Relaxed structures from a DFT study of a free-standing (11-20) film of 10 cation layers cut from wurtzite (P63mc) GaN; in-plane lattice relaxed, with areas as cut, bare

They can include metastable forms, forms that only their symmetry keeps from distorting, and reference structures, such as a clean host or a free molecule. Many lattices were held, and may come from another functional. Learned potentials proposed many of the starting structures, and made any amorphous part.

A film (20 Ga and 20 N atoms), relaxed in r2SCAN+rVV10 with the lattice free:
40
Lattice="5.2026 -0.0001 0 -0.0001 5.5347 0 0 0 28.3" pbc="T T F"
N 1.956 1.835 6.993
N 4.557 3.698 6.993
Ga 0.14 2.029 7.208
Ga 2.741 3.504 7.208
Ga 2.617 0.906 8.538
Ga 0.015 4.627 8.538
N 4.571 0.917 8.579
N 1.97 4.616 8.579
N 1.98 1.838 10.174
Ga 0.021 1.85 10.193
Ga 2.622 3.683 10.193
N 4.582 3.695 10.174
Ga 2.617 0.921 11.763
N 4.575 0.919 11.769
Ga 0.016 4.612 11.763
N 1.974 4.615 11.769
Ga 0.015 1.847 13.358
N 1.973 1.846 13.355
Ga 2.617 3.686 13.358
N 4.574 3.687 13.355
Ga 2.614 0.919 14.942
N 4.571 0.92 14.944
Ga 0.012 4.614 14.942
N 1.97 4.613 14.944
Ga 0.007 1.845 16.537
N 1.966 1.847 16.53
Ga 2.609 3.688 16.537
N 4.567 3.686 16.53
Ga 2.61 0.916 18.107
N 4.57 0.928 18.126
Ga 0.009 4.618 18.107
N 1.969 4.605 18.126
N 1.956 1.849 19.721
N 4.557 3.684 19.721
Ga 0.001 1.86 19.762
Ga 2.603 3.673 19.762
Ga 2.727 0.737 21.092
Ga 0.126 4.796 21.092
N 4.543 0.931 21.307
N 1.942 4.602 21.307
